Relaxed structures: GaAs/In0.1875Ga0.8125As0.625P0.375 on GaAs(001)

Each layer is strained to the substrate's lattice, and an alloy is one quasirandom cell.

A superlattice of the two layers (As41Ga43In5P7), relaxed in r2SCAN:
96
Lattice="7.9917 0 0 0 7.9917 0 0 0 33.9153" pbc="T T T"
Ga 0.002 0.035 0.684
Ga 3.993 0.002 0.704
Ga 0.002 3.95 0.727
Ga 3.993 3.991 0.76
As 1.992 0.006 2.111
As 5.999 0.006 2.107
As 1.99 3.988 2.144
As 6.001 3.988 2.139
Ga 1.998 1.991 3.538
Ga 5.993 1.991 3.536
Ga 1.989 5.999 3.526
Ga 6.002 5.999 3.524
As -0.001 1.994 4.942
As 3.996 1.994 4.941
As -0.001 5.997 4.942
As 3.996 5.995 4.925
Ga 0 0 6.347
Ga 0 3.996 6.347
Ga 3.996 3.998 6.341
Ga 3.996 7.988 6.34
As 2 7.991 7.745
As 5.992 7.991 7.745
As 2 3.997 7.754
As 5.992 3.997 7.754
Ga 1.999 1.992 9.155
Ga 5.993 1.992 9.154
Ga 1.999 6 9.156
Ga 5.993 6 9.155
As 0 1.987 10.56
As 3.997 1.985 10.562
As 0 6.007 10.559
As 3.997 6.007 10.562
Ga -0.001 3.999 11.94
Ga 3.998 3.996 11.94
Ga 0 0 11.991
Ga 3.997 0.001 11.996
As 1.999 4 13.331
As 5.994 4 13.336
As 1.996 0.001 13.408
As 5.997 0.002 13.413
Ga 1.995 2.038 14.771
Ga 5.999 2.037 14.779
Ga 2.001 5.96 14.778
Ga 5.993 5.961 14.785
As 0.006 2.09 16.18
As 3.993 2.084 16.164
As 0.005 5.903 16.179
As 3.993 5.918 16.185
In 0.01 -0.001 17.698
In 3.988 0.017 17.712
Ga 0.007 3.998 17.692
Ga 3.992 3.989 17.664
As 2.017 3.991 19.119
As 5.979 3.991 19.094
As 1.993 0.013 19.339
As 6.001 0.012 19.307
Ga 1.979 2.059 20.649
Ga 6.016 2.057 20.609
Ga 2.023 5.941 20.614
Ga 5.979 5.943 20.577
P 7.975 2.111 21.931
As 4.017 2.012 22.039
As 7.98 5.886 21.95
As 4.019 5.982 22.042
In 7.952 0.052 23.393
Ga 7.94 3.943 23.392
Ga 4.049 3.994 23.448
Ga 4.048 0.003 23.469
As 1.983 3.979 24.76
P 6.009 3.981 24.773
As 2.072 0.013 24.903
P 5.924 0.013 24.905
Ga 6.019 5.943 26.131
Ga 5.979 2.049 26.173
Ga 2.009 2.054 26.246
Ga 1.957 5.938 26.2
P 4.012 2.11 27.528
P 7.973 2.089 27.495
As 4.007 5.883 27.538
P 7.968 5.896 27.494
Ga 7.978 3.99 28.908
In 7.976 7.989 28.919
In 4.006 0.051 28.978
Ga 4.006 3.94 28.998
As 1.97 3.975 30.372
As 6.019 3.975 30.395
As 1.974 0.013 30.552
As 6.013 0.012 30.578
Ga 1.992 5.947 31.835
Ga 1.935 2.038 31.89
Ga 6.054 2.039 31.906
Ga 5.998 5.946 31.852
As 3.991 2.026 33.243
As 3.991 5.963 33.244
P 0.003 2.019 33.272
As 0.004 5.963 33.254
